Relaxed structures: P6322 Ni3N(10-11) on F-43m AlSb(110)

4 cells of Ni3N(10-11) on 4 of AlSb(110), with [11-2-3] along [001]; the film is strained by +3.0% and −1.5% in the plane and −0.5% along its normal. The learned potential PET-MAD placed the film on the substrate, for up to three pairs of terminations. DFT then relaxed up to 6 Å on each side of the interface, with the rest of the substrate held and the rest of the film rigid, and the same atoms of each slab alone.

The strained slab of P6322 Ni3N(10-11) alone (32 N and 96 Ni atoms), relaxed in r2SCAN+rVV10:
128
Lattice="0 6.1652 0 -17.4378 0 0 0 0 24" pbc="T T F"
Ni -13.118 1.517 6.688
Ni -0.04 3.058 6.689
Ni -4.4 4.601 6.688
Ni -8.758 6.141 6.689
Ni -0.665 0.738 7.146
Ni -5.024 2.28 7.146
Ni -9.384 3.821 7.146
Ni -13.743 5.362 7.146
Ni -6.479 0.307 7.585
Ni -10.839 1.848 7.586
Ni -15.198 3.39 7.586
Ni -2.12 4.931 7.586
Ni -15.421 0.821 7.946
Ni -2.342 2.362 7.946
Ni -6.702 3.903 7.946
Ni -11.062 5.444 7.946
N -9.696 0.545 8.059
N -14.055 2.087 8.059
N -0.977 3.628 8.059
N -5.337 5.17 8.06
Ni -3.955 0.276 8.365
Ni -8.314 1.817 8.365
Ni -12.674 3.359 8.365
Ni -17.033 4.9 8.365
N -17.131 0.556 8.614
N -4.052 2.097 8.614
N -8.412 3.638 8.614
N -12.771 5.18 8.614
Ni -12.862 0.846 8.983
Ni -17.221 2.388 8.984
Ni -4.143 3.929 8.983
Ni -8.502 5.47 8.984
Ni -1.477 0.346 9.397
Ni -5.837 1.888 9.396
Ni -10.196 3.429 9.397
Ni -14.556 4.97 9.397
Ni -10.38 0.884 9.864
Ni -14.739 2.426 9.864
Ni -1.661 3.967 9.864
Ni -6.02 5.508 9.864
Ni -16.405 0.421 10.351
Ni -3.326 1.963 10.351
Ni -7.686 3.504 10.351
Ni -12.045 5.045 10.351
Ni -7.846 0.944 10.806
Ni -12.206 2.485 10.806
Ni -16.565 4.026 10.806
Ni -3.487 5.567 10.806
N -2.148 0.717 11.057
N -6.508 2.258 11.057
N -10.867 3.799 11.057
N -15.227 5.341 11.057
Ni -13.855 0.448 11.304
Ni -0.777 1.99 11.304
Ni -5.137 3.531 11.304
Ni -9.496 5.072 11.304
N -9.581 0.741 11.52
N -13.941 2.282 11.52
N -0.862 3.824 11.52
N -5.222 5.365 11.52
Ni -5.311 1.028 11.786
Ni -9.67 2.569 11.786
Ni -14.03 4.111 11.786
Ni -0.951 5.652 11.786
Ni -11.328 0.537 12.23
Ni -15.688 2.079 12.23
Ni -2.609 3.62 12.23
Ni -6.969 5.161 12.23
Ni -2.833 1.089 12.725
Ni -7.192 2.63 12.725
Ni -11.551 4.171 12.725
Ni -15.911 5.713 12.725
Ni -8.817 0.628 13.224
Ni -13.177 2.169 13.224
Ni -0.099 3.71 13.224
Ni -4.458 5.252 13.224
Ni -0.286 1.142 13.666
Ni -4.645 2.683 13.666
Ni -9.005 4.225 13.666
Ni -13.364 5.766 13.666
N -12.014 0.893 13.912
N -16.373 2.434 13.912
N -3.295 3.975 13.912
N -7.654 5.517 13.912
Ni -6.295 0.638 14.148
Ni -10.654 2.179 14.148
Ni -15.014 3.721 14.148
Ni -1.935 5.262 14.148
N -2.014 0.931 14.4
N -6.374 2.473 14.4
N -10.733 4.014 14.4
N -15.093 5.555 14.4
Ni -15.161 1.224 14.643
Ni -2.083 2.766 14.643
Ni -6.443 4.307 14.643
Ni -10.802 5.848 14.643
Ni -3.777 0.755 15.053
Ni -8.137 2.296 15.053
Ni -12.496 3.837 15.053
Ni -16.856 5.379 15.053
Ni -12.716 1.241 15.597
Ni -17.076 2.782 15.597
Ni -3.998 4.323 15.597
Ni -8.357 5.864 15.597
Ni -1.243 0.787 16.082
Ni -5.602 2.328 16.082
Ni -9.962 3.869 16.082
Ni -14.321 5.411 16.082
Ni -10.09 1.333 16.543
Ni -14.449 2.874 16.543
Ni -1.371 4.416 16.543
Ni -5.73 5.957 16.543
N -4.416 1.101 16.805
N -8.775 2.642 16.805
N -13.134 4.184 16.805
N -0.056 5.725 16.805
Ni -16.236 0.862 16.957
Ni -3.158 2.403 16.957
Ni -7.517 3.944 16.957
Ni -11.877 5.486 16.957
N -11.738 1.078 17.176
N -16.097 2.619 17.176
N -3.019 4.16 17.176
N -7.378 5.701 17.176
Ni -7.667 1.29 17.273
Ni -12.026 2.832 17.273
Ni -16.385 4.373 17.273
Ni -3.307 5.914 17.273

The interface (44 Al, 32 N, 96 Ni and 44 Sb atoms), relaxed in r2SCAN+rVV10:
216
Lattice="0 6.1652 0 -17.4378 0 0 0 0 48" pbc="T T F"
Sb -15.262 1.735 7.154
Sb -10.903 1.735 7.154
Sb -6.543 1.735 7.154
Sb -2.184 1.735 7.154
Al -13.085 0.486 7.964
Al -8.726 0.486 7.964
Al -4.366 0.486 7.964
Al -0.007 0.486 7.964
Al -15.256 3.056 9.482
Al -10.896 3.056 9.482
Al -6.537 3.056 9.482
Al -2.177 3.056 9.482
Sb -17.436 4.606 9.62
Sb -13.076 4.606 9.62
Sb -8.717 4.606 9.62
Sb -4.357 4.606 9.62
Sb -15.256 1.57 11.735
Sb -10.897 1.57 11.735
Sb -6.538 1.57 11.735
Sb -2.178 1.57 11.735
Al -13.079 0.02 11.78
Al -8.72 0.02 11.78
Al -4.36 0.02 11.78
Al -0.001 0.02 11.78
Al -15.258 3.083 13.937
Al -10.899 3.083 13.937
Al -6.539 3.083 13.937
Al -2.18 3.083 13.937
Sb -13.078 4.624 13.937
Sb -8.719 4.624 13.937
Sb -4.359 4.624 13.937
Sb 0 4.624 13.937
Al -13.078 0 16.117
Al -8.719 0 16.117
Al -4.359 0 16.117
Al 0 0 16.117
Sb -15.258 1.541 16.117
Sb -10.899 1.541 16.117
Sb -6.539 1.541 16.117
Sb -2.18 1.541 16.117
Al -15.258 3.083 18.297
Al -10.899 3.083 18.297
Al -6.539 3.083 18.297
Al -2.18 3.083 18.297
Sb -13.078 4.624 18.297
Sb -8.719 4.624 18.297
Sb -4.359 4.624 18.297
Sb 0 4.624 18.297
Al -13.078 0 20.476
Al -8.719 0 20.476
Al -4.359 0 20.476
Al 0 0 20.476
Sb -15.258 1.541 20.476
Sb -10.899 1.541 20.476
Sb -6.539 1.541 20.476
Sb -2.18 1.541 20.476
Al -15.258 3.083 22.656
Al -10.899 3.083 22.656
Al -6.539 3.083 22.656
Al -2.18 3.083 22.656
Sb -13.078 4.624 22.656
Sb -8.719 4.624 22.656
Sb -4.359 4.624 22.656
Sb 0 4.624 22.656
Al -17.424 0.142 24.684
Sb -2.24 1.511 24.743
Sb -6.559 1.441 24.756
Sb -15.143 1.487 24.766
Al -4.371 6.123 24.846
Sb -10.927 1.566 24.897
Al -8.788 6.12 24.928
Al -13.006 6.056 24.982
Sb -17.427 4.542 26.595
Al -2.247 3.203 26.742
Al -6.543 3.121 26.759
Al -15.152 3.15 26.803
Sb -8.755 4.52 27.13
Sb -4.399 4.714 27.114
Al -10.957 2.95 27.224
Sb -13.05 4.704 27.432
Al -0.145 5.847 28.845
Sb -2.124 1.602 28.89
Sb -15.941 1.937 28.986
Sb -10.739 1.04 29.175
Sb -6.466 2.161 29.224
Al -15.016 5.425 29.614
Al -3.953 5.797 29.621
Al -7.91 4.85 29.733
Ni -12.692 5.499 29.984
Ni -17.094 3.898 30.201
Ni -8.501 0.934 30.293
Ni -4.205 2.033 30.281
Ni -5.809 4.126 30.697
Ni -1.513 5.857 30.757
Ni -14.508 1.223 30.868
Ni -10.178 2.788 30.876
Ni -6.115 0.428 31.03
Ni -10.323 5.417 31.1
Ni -1.599 2.255 31.237
Ni -14.714 3.706 31.222
N -8.991 4.083 31.233
N -13.338 2.488 31.42
N -4.676 5.411 31.403
N -0.36 0.896 31.532
Ni -11.99 1.251 31.528
Ni -3.249 4.217 31.55
Ni -16.418 5.821 31.625
Ni -7.634 2.799 31.701
N -12.069 5.554 31.766
N -3.364 2.395 31.903
Ni -12.162 3.736 31.948
N -7.726 0.962 31.976
N -16.463 3.959 31.958
Ni -3.48 0.535 32.133
Ni -16.551 2.119 32.057
Ni -7.83 5.279 32.185
Ni -13.791 5.712 32.516
Ni -9.469 1.169 32.616
Ni -5.096 2.596 32.589
Ni -0.758 4.205 32.588
Ni -13.984 2.107 33.1
Ni -9.636 3.751 33.068
Ni -5.335 5.149 33.104
Ni -1.017 0.543 33.161
Ni -11.338 5.679 33.514
Ni -6.93 1.02 33.607
Ni -2.593 2.549 33.58
Ni -15.662 4.09 33.6
Ni -15.835 0.499 33.999
Ni -11.48 2.082 33.989
Ni -7.122 3.586 34.039
Ni -2.783 5.101 34.026
N -14.479 5.378 34.248
N -10.172 0.756 34.268
N -5.77 2.286 34.288
N -1.425 3.821 34.279
Ni -4.407 0.993 34.52
Ni -0.05 2.539 34.504
Ni -13.12 4.103 34.482
Ni -8.798 5.652 34.535
N -8.867 3.811 34.741
N -0.116 0.711 34.768
N -13.19 2.271 34.757
N -4.501 5.328 34.753
Ni -13.302 0.427 34.995
Ni -8.972 1.981 35.011
Ni -4.588 3.495 35.023
Ni -0.221 5.034 35.014
Ni -10.605 4.014 35.442
Ni -1.859 0.916 35.471
Ni -14.931 2.455 35.458
Ni -6.229 5.54 35.456
Ni -10.829 0.36 35.951
Ni -6.47 1.901 35.951
Ni -2.111 3.443 35.951
Ni -15.189 4.984 35.951
Ni -16.808 0.823 36.434
Ni -12.448 2.364 36.434
Ni -8.089 3.905 36.434
Ni -3.729 5.447 36.434
Ni -8.29 0.303 36.895
Ni -3.93 1.845 36.895
Ni -17.009 3.386 36.895
Ni -12.649 4.927 36.895
N -2.555 0.558 37.13
N -15.633 2.099 37.13
N -11.273 3.641 37.13
N -6.914 5.182 37.13
Ni -14.276 0.813 37.398
Ni -9.917 2.355 37.398
Ni -5.557 3.896 37.398
Ni -1.198 5.437 37.398
N -10.032 0.516 37.615
N -5.672 2.058 37.615
N -1.313 3.599 37.615
N -14.391 5.14 37.615
Ni -5.713 0.225 37.888
Ni -1.353 1.766 37.888
Ni -14.432 3.307 37.888
Ni -10.072 4.849 37.888
Ni -11.796 0.688 38.297
Ni -7.436 2.229 38.297
Ni -3.077 3.77 38.297
Ni -16.155 5.312 38.297
Ni -3.256 0.181 38.768
Ni -16.334 1.722 38.768
Ni -11.975 3.264 38.768
Ni -7.615 4.805 38.768
Ni -9.297 0.709 39.317
Ni -4.938 2.25 39.317
Ni -0.579 3.792 39.317
Ni -13.657 5.333 39.317
Ni -0.753 0.087 39.932
Ni -13.831 1.628 39.932
Ni -9.472 3.17 39.932
Ni -5.112 4.711 39.932
N -12.444 0.341 40.032
N -8.085 1.882 40.032
N -3.725 3.424 40.032
N -16.804 4.965 40.032
Ni -6.741 0.618 40.257
Ni -2.381 2.159 40.257
Ni -15.46 3.7 40.257
Ni -11.1 5.242 40.257
N -2.486 0.363 40.544
N -15.565 1.904 40.544
N -11.205 3.446 40.544
N -6.846 4.987 40.544
Ni -15.692 0.096 40.57
Ni -11.332 1.638 40.57
Ni -6.973 3.179 40.57
Ni -2.614 4.72 40.57
Ni -4.247 0.583 40.865
Ni -17.325 2.124 40.865
Ni -12.966 3.665 40.865
Ni -8.606 5.206 40.865

The strained slab of P6322 Ni3N(10-11) alone (32 N and 96 Ni atoms), relaxed in r2SCAN+rVV10:
128
Lattice="0 6.1652 0 -17.4378 0 0 0 0 24" pbc="T T F"
Ni -8.781 0.789 6.767
Ni -4.422 2.331 6.767
Ni -0.063 3.872 6.767
Ni -13.141 5.413 6.767
Ni -14.458 1.156 7.294
Ni -10.099 2.697 7.294
Ni -5.739 4.239 7.294
Ni -1.38 5.78 7.294
Ni -5.907 0.646 7.618
Ni -1.548 2.188 7.618
Ni -14.626 3.729 7.618
Ni -10.267 5.27 7.618
N -0.255 0.894 7.751
N -13.333 2.435 7.751
N -8.974 3.976 7.751
N -4.615 5.518 7.751
Ni -11.951 1.209 7.941
Ni -7.592 2.751 7.942
Ni -3.233 4.292 7.941
Ni -16.311 5.833 7.941
N -7.656 0.904 8.123
N -3.297 2.446 8.123
N -16.375 3.987 8.122
N -12.016 5.528 8.122
Ni -3.421 0.592 8.365
Ni -16.499 2.133 8.364
Ni -12.14 3.674 8.365
Ni -7.78 5.216 8.365
Ni -9.451 1.102 9.022
Ni -5.092 2.643 9.022
Ni -0.732 4.185 9.022
Ni -13.81 5.726 9.022
Ni -0.941 0.582 9.48
Ni -14.019 2.123 9.48
Ni -9.66 3.665 9.48
Ni -5.301 5.206 9.48
Ni -6.977 1.017 9.925
Ni -2.618 2.559 9.925
Ni -15.696 4.1 9.925
Ni -11.337 5.641 9.925
Ni -15.846 0.51 10.378
Ni -11.486 2.052 10.378
Ni -7.127 3.593 10.378
Ni -2.768 5.134 10.378
N -10.158 0.727 10.651
N -5.798 2.268 10.651
N -1.439 3.809 10.651
N -14.517 5.351 10.65
Ni -4.401 1.008 10.871
Ni -0.041 2.55 10.871
Ni -13.12 4.091 10.871
Ni -8.76 5.632 10.871
N -0.125 0.719 11.121
N -13.204 2.26 11.121
N -8.844 3.801 11.121
N -4.485 5.342 11.121
Ni -13.317 0.423 11.389
Ni -8.957 1.965 11.389
Ni -4.598 3.506 11.389
Ni -0.238 5.047 11.389
Ni -1.869 0.926 11.829
Ni -14.948 2.467 11.829
Ni -10.588 4.008 11.829
Ni -6.229 5.55 11.829
Ni -10.834 0.363 12.322
Ni -6.475 1.904 12.322
Ni -2.115 3.446 12.322
Ni -15.194 4.987 12.322
Ni -16.813 0.826 12.805
Ni -12.453 2.367 12.805
Ni -8.094 3.908 12.805
Ni -3.734 5.449 12.805
Ni -8.295 0.306 13.266
Ni -3.935 1.847 13.266
Ni -17.014 3.389 13.266
Ni -12.654 4.93 13.266
N -2.559 0.561 13.501
N -15.638 2.102 13.501
N -11.278 3.643 13.501
N -6.919 5.185 13.501
Ni -14.281 0.816 13.769
Ni -9.922 2.357 13.769
Ni -5.562 3.899 13.769
Ni -1.203 5.44 13.769
N -10.037 0.519 13.986
N -5.677 2.06 13.986
N -1.318 3.602 13.986
N -14.396 5.143 13.986
Ni -5.718 0.228 14.259
Ni -1.358 1.769 14.259
Ni -14.437 3.31 14.259
Ni -10.077 4.851 14.259
Ni -11.8 0.69 14.668
Ni -7.441 2.232 14.668
Ni -3.082 3.773 14.668
Ni -16.16 5.314 14.668
Ni -3.261 0.184 15.14
Ni -16.339 1.725 15.14
Ni -11.98 3.266 15.14
Ni -7.62 4.808 15.14
Ni -9.302 0.712 15.689
Ni -4.943 2.253 15.689
Ni -0.584 3.794 15.689
Ni -13.662 5.336 15.689
Ni -0.758 0.09 16.303
Ni -13.836 1.631 16.303
Ni -9.477 3.172 16.303
Ni -5.117 4.713 16.303
N -12.449 0.344 16.403
N -8.09 1.885 16.403
N -3.73 3.426 16.403
N -16.809 4.968 16.403
Ni -6.746 0.621 16.628
Ni -2.386 2.162 16.628
Ni -15.465 3.703 16.628
Ni -11.105 5.244 16.628
Ni -15.697 0.099 16.942
N -2.491 0.366 16.916
Ni -11.337 1.64 16.942
N -15.57 1.907 16.916
Ni -6.978 3.182 16.942
N -11.21 3.448 16.916
Ni -2.619 4.723 16.942
N -6.851 4.99 16.916
Ni -4.252 0.585 17.236
Ni -17.33 2.127 17.236
Ni -12.97 3.668 17.236
Ni -8.611 5.209 17.236

The interface (44 Al, 32 N, 96 Ni and 44 Sb atoms), relaxed in r2SCAN+rVV10:
216
Lattice="0 6.1652 0 -17.4378 0 0 0 0 48" pbc="T T F"
Sb -15.262 1.735 6.926
Sb -10.903 1.735 6.926
Sb -6.543 1.735 6.926
Sb -2.184 1.735 6.926
Al -13.085 0.486 7.736
Al -8.726 0.486 7.736
Al -4.366 0.486 7.736
Al -0.007 0.486 7.736
Al -15.256 3.056 9.253
Al -10.896 3.056 9.253
Al -6.537 3.056 9.253
Al -2.177 3.056 9.253
Sb -17.436 4.606 9.392
Sb -13.076 4.606 9.392
Sb -8.717 4.606 9.392
Sb -4.357 4.606 9.392
Sb -15.256 1.57 11.506
Sb -10.897 1.57 11.506
Sb -6.538 1.57 11.506
Sb -2.178 1.57 11.506
Al -13.079 0.02 11.551
Al -8.72 0.02 11.551
Al -4.36 0.02 11.551
Al -0.001 0.02 11.551
Al -15.258 3.083 13.709
Al -10.899 3.083 13.709
Al -6.539 3.083 13.709
Al -2.18 3.083 13.709
Sb -13.078 4.624 13.709
Sb -8.719 4.624 13.709
Sb -4.359 4.624 13.709
Sb 0 4.624 13.709
Al -13.078 0 15.888
Al -8.719 0 15.888
Al -4.359 0 15.888
Al 0 0 15.888
Sb -15.258 1.541 15.888
Sb -10.899 1.541 15.888
Sb -6.539 1.541 15.888
Sb -2.18 1.541 15.888
Al -15.258 3.083 18.068
Al -10.899 3.083 18.068
Al -6.539 3.083 18.068
Al -2.18 3.083 18.068
Sb -13.078 4.624 18.068
Sb -8.719 4.624 18.068
Sb -4.359 4.624 18.068
Sb 0 4.624 18.068
Al -13.078 0 20.248
Al -8.719 0 20.248
Al -4.359 0 20.248
Al 0 0 20.248
Sb -15.258 1.541 20.248
Sb -10.899 1.541 20.248
Sb -6.539 1.541 20.248
Sb -2.18 1.541 20.248
Al -15.258 3.083 22.427
Al -10.899 3.083 22.427
Al -6.539 3.083 22.427
Al -2.18 3.083 22.427
Sb -13.078 4.624 22.427
Sb -8.719 4.624 22.427
Sb -4.359 4.624 22.427
Sb 0 4.624 22.427
Sb -2.177 1.403 24.45
Al -17.361 0.027 24.625
Sb -10.927 1.483 24.575
Sb -6.548 1.52 24.587
Al -4.406 6.125 24.598
Al -8.706 6.154 24.609
Sb -15.243 1.665 24.68
Al -13.147 6.157 24.664
Al -2.033 3.099 26.41
Al -10.993 3.202 26.583
Sb -4.312 4.442 26.659
Sb -8.696 4.531 26.742
Al -6.524 2.948 26.822
Al -15.293 3.244 26.926
Sb -0.051 4.756 26.894
Sb -13.07 4.798 26.999
Sb -15.616 1.153 28.548
Sb -2.402 1.706 28.591
Sb -6.443 1.086 28.845
Sb -10.628 2.057 28.94
Al -4.112 5.865 28.864
Al -12.976 0.552 29.027
Al -8.776 5.942 28.967
Al -0.99 5.371 29.427
Ni -1.653 3.343 30.424
Ni -5.836 5.078 30.413
Ni -10.405 0.28 30.555
Ni -14.612 1.97 30.651
Ni -10.464 3.892 30.772
N -9.056 5.183 30.78
N -13.421 0.542 30.921
Ni -16.777 0.706 30.917
Ni -1.797 0.871 30.894
Ni -6.125 2.496 30.864
Ni -14.755 5.406 30.879
N -0.45 2.147 31.024
Ni -16.553 3.375 30.992
N -4.769 3.736 30.953
Ni -3.386 5.033 31.014
Ni -12.104 1.942 31.145
Ni -7.705 0.415 31.165
N -16.429 5.131 31.431
N -3.478 0.65 31.62
N -7.79 2.224 31.574
Ni -3.625 2.462 31.623
N -12.097 3.72 31.558
Ni -7.896 4.034 31.648
Ni -12.251 5.498 31.739
Ni -0.745 5.002 32.105
Ni -5.176 0.428 32.198
Ni -9.487 1.953 32.189
Ni -13.777 3.528 32.228
Ni -13.988 0.927 32.72
Ni -0.975 2.494 32.719
Ni -5.357 4.068 32.682
Ni -9.654 5.544 32.651
Ni -2.636 0.504 33.216
Ni -7.007 2.089 33.222
Ni -11.348 3.605 33.222
Ni -15.759 5.136 33.153
Ni -11.503 1.007 33.596
Ni -15.864 2.554 33.563
Ni -2.802 4.107 33.563
Ni -7.167 5.662 33.59
N -1.443 5.383 33.84
N -5.832 0.792 33.88
N -10.183 2.312 33.868
N -14.562 3.869 33.858
Ni -0.091 0.502 34.073
Ni -4.45 2.078 34.087
Ni -8.818 3.604 34.106
Ni -13.193 5.148 34.138
N -0.126 2.333 34.34
N -4.51 3.906 34.336
N -8.885 5.431 34.328
N -13.234 0.816 34.366
Ni -8.992 1.097 34.598
Ni -13.356 2.648 34.599
Ni -0.26 4.18 34.588
Ni -4.628 5.739 34.603
Ni -14.997 0.621 35.039
Ni -6.253 3.709 35.05
Ni -10.624 5.246 35.041
Ni -1.884 2.158 35.052
Ni -6.497 1.16 35.541
Ni -10.857 2.701 35.541
Ni -15.216 4.243 35.541
Ni -2.138 5.784 35.541
Ni -12.491 0.706 36.04
Ni -16.85 2.248 36.04
Ni -3.772 3.789 36.04
Ni -8.131 5.33 36.04
Ni -3.947 1.222 36.474
Ni -8.306 2.763 36.474
Ni -12.666 4.304 36.474
Ni -17.025 5.846 36.474
N -15.666 0.971 36.72
N -2.588 2.513 36.72
N -6.947 4.054 36.72
N -11.307 5.595 36.72
Ni -9.944 0.709 36.986
Ni -14.304 2.25 36.986
Ni -1.226 3.792 36.986
Ni -5.585 5.333 36.986
N -5.697 1.008 37.193
N -10.057 2.549 37.193
N -14.416 4.09 37.193
N -1.338 5.632 37.193
Ni -1.387 1.304 37.474
Ni -5.746 2.845 37.474
Ni -10.106 4.386 37.474
Ni -14.465 5.927 37.474
Ni -7.44 0.83 37.919
Ni -11.8 2.371 37.919
Ni -16.159 3.913 37.919
Ni -3.081 5.454 37.919
Ni -16.328 1.34 38.39
Ni -3.249 2.881 38.39
Ni -7.609 4.423 38.39
Ni -11.968 5.964 38.39
Ni -4.931 0.855 38.838
Ni -9.291 2.396 38.838
Ni -13.65 3.937 38.838
Ni -0.572 5.479 38.838
Ni -13.816 1.36 39.482
Ni -0.738 2.901 39.482
Ni -5.097 4.442 39.482
Ni -9.457 5.984 39.482
N -8.086 1.152 39.693
N -12.446 2.693 39.693
N -16.805 4.234 39.693
N -3.727 5.776 39.693
Ni -2.312 0.861 39.943
Ni -6.672 2.402 39.943
Ni -11.031 3.943 39.943
Ni -15.391 5.485 39.943
N -15.551 1.137 40.116
N -2.473 2.679 40.116
N -6.832 4.22 40.116
N -11.192 5.761 40.116
Ni -11.284 1.408 40.256
Ni -15.643 2.949 40.256
Ni -2.565 4.491 40.256
Ni -6.924 6.032 40.256
Ni -17.274 0.921 40.56
Ni -4.196 2.462 40.56
Ni -8.556 4.004 40.56
Ni -12.915 5.545 40.56
Ni -4.651 0.209 41.083
Ni -9.011 1.751 41.083
Ni -13.37 3.292 41.083
Ni -0.292 4.833 41.083

The strained slab of P6322 Ni3N(10-11) alone (32 N and 96 Ni atoms), relaxed in r2SCAN+rVV10:
128
Lattice="0 6.1652 0 -17.4378 0 0 0 0 24" pbc="T T F"
Ni -10.278 0.389 6.771
Ni -14.637 1.93 6.771
Ni -1.559 3.471 6.771
Ni -5.918 5.013 6.771
Ni -1.7 0.903 7.044
Ni -6.059 2.444 7.044
Ni -10.419 3.986 7.044
Ni -14.778 5.527 7.044
N -13.463 0.644 7.079
N -0.385 2.186 7.079
N -4.744 3.727 7.079
N -9.104 5.268 7.079
Ni -7.771 0.353 7.365
Ni -12.13 1.894 7.365
Ni -16.489 3.436 7.365
Ni -3.411 4.977 7.365
N -3.404 0.624 7.574
N -7.763 2.165 7.574
N -12.123 3.706 7.574
N -16.482 5.248 7.574
Ni -16.663 0.912 7.676
Ni -3.585 2.453 7.675
Ni -7.944 3.995 7.675
Ni -12.304 5.536 7.675
Ni -5.11 0.489 8.308
Ni -9.47 2.031 8.308
Ni -13.829 3.572 8.308
Ni -0.751 5.113 8.308
Ni -14.078 0.947 8.861
Ni -1 2.489 8.861
Ni -5.359 4.03 8.861
Ni -9.719 5.571 8.861
Ni -2.674 0.514 9.308
Ni -7.034 2.055 9.308
Ni -11.393 3.596 9.308
Ni -15.752 5.138 9.308
Ni -11.514 1.008 9.723
Ni -15.873 2.55 9.723
Ni -2.795 4.091 9.723
Ni -7.154 5.632 9.723
N -5.838 0.796 9.989
N -10.198 2.337 9.989
N -14.557 3.878 9.989
N -1.479 5.42 9.989
Ni -0.084 0.517 10.223
Ni -4.443 2.058 10.223
Ni -8.802 3.6 10.223
Ni -13.162 5.141 10.223
N -13.229 0.806 10.475
N -0.151 2.347 10.475
N -4.51 3.888 10.475
N -8.87 5.43 10.475
Ni -8.998 1.104 10.715
Ni -13.357 2.645 10.715
Ni -0.279 4.187 10.715
Ni -4.639 5.728 10.715
Ni -14.984 0.6 11.185
Ni -1.905 2.141 11.185
Ni -6.265 3.682 11.185
Ni -10.624 5.223 11.185
Ni -6.504 1.155 11.671
Ni -10.863 2.696 11.671
Ni -15.223 4.238 11.671
Ni -2.144 5.779 11.671
Ni -12.497 0.701 12.17
Ni -16.857 2.242 12.17
Ni -3.779 3.784 12.17
Ni -8.138 5.325 12.17
Ni -3.954 1.217 12.603
Ni -8.313 2.758 12.603
Ni -12.672 4.299 12.603
Ni -17.032 5.84 12.603
N -15.673 0.966 12.849
N -2.594 2.507 12.849
N -6.954 4.049 12.849
N -11.313 5.59 12.849
Ni -9.951 0.704 13.115
Ni -14.31 2.245 13.115
Ni -1.232 3.786 13.115
Ni -5.592 5.328 13.115
N -5.704 1.003 13.322
N -10.063 2.544 13.322
N -14.423 4.085 13.322
N -1.345 5.627 13.322
Ni -1.394 1.298 13.604
Ni -5.753 2.84 13.604
Ni -10.112 4.381 13.604
Ni -14.472 5.922 13.604
Ni -7.447 0.825 14.048
Ni -11.806 2.366 14.048
Ni -16.166 3.907 14.048
Ni -3.087 5.449 14.048
Ni -16.334 1.335 14.52
Ni -3.256 2.876 14.52
Ni -7.615 4.418 14.52
Ni -11.975 5.959 14.52
Ni -4.938 0.85 14.968
Ni -9.298 2.391 14.968
Ni -13.657 3.932 14.968
Ni -0.579 5.473 14.968
Ni -13.823 1.354 15.611
Ni -0.744 2.896 15.611
Ni -5.104 4.437 15.611
Ni -9.463 5.978 15.611
N -8.093 1.147 15.823
N -12.453 2.688 15.823
N -16.812 4.229 15.823
N -3.734 5.771 15.823
Ni -2.319 0.856 16.073
Ni -6.678 2.397 16.073
Ni -11.038 3.938 16.073
Ni -15.397 5.479 16.073
N -15.558 1.132 16.246
N -2.479 2.673 16.246
N -6.839 4.215 16.246
N -11.198 5.756 16.246
Ni -11.29 1.403 16.386
Ni -15.65 2.944 16.386
Ni -2.571 4.486 16.386
Ni -6.931 6.027 16.386
Ni -17.281 0.916 16.689
Ni -4.203 2.457 16.689
Ni -8.562 3.998 16.689
Ni -12.922 5.54 16.689
Ni -4.658 0.204 17.213
Ni -9.018 1.745 17.213
Ni -13.377 3.287 17.213
Ni -0.299 4.828 17.213
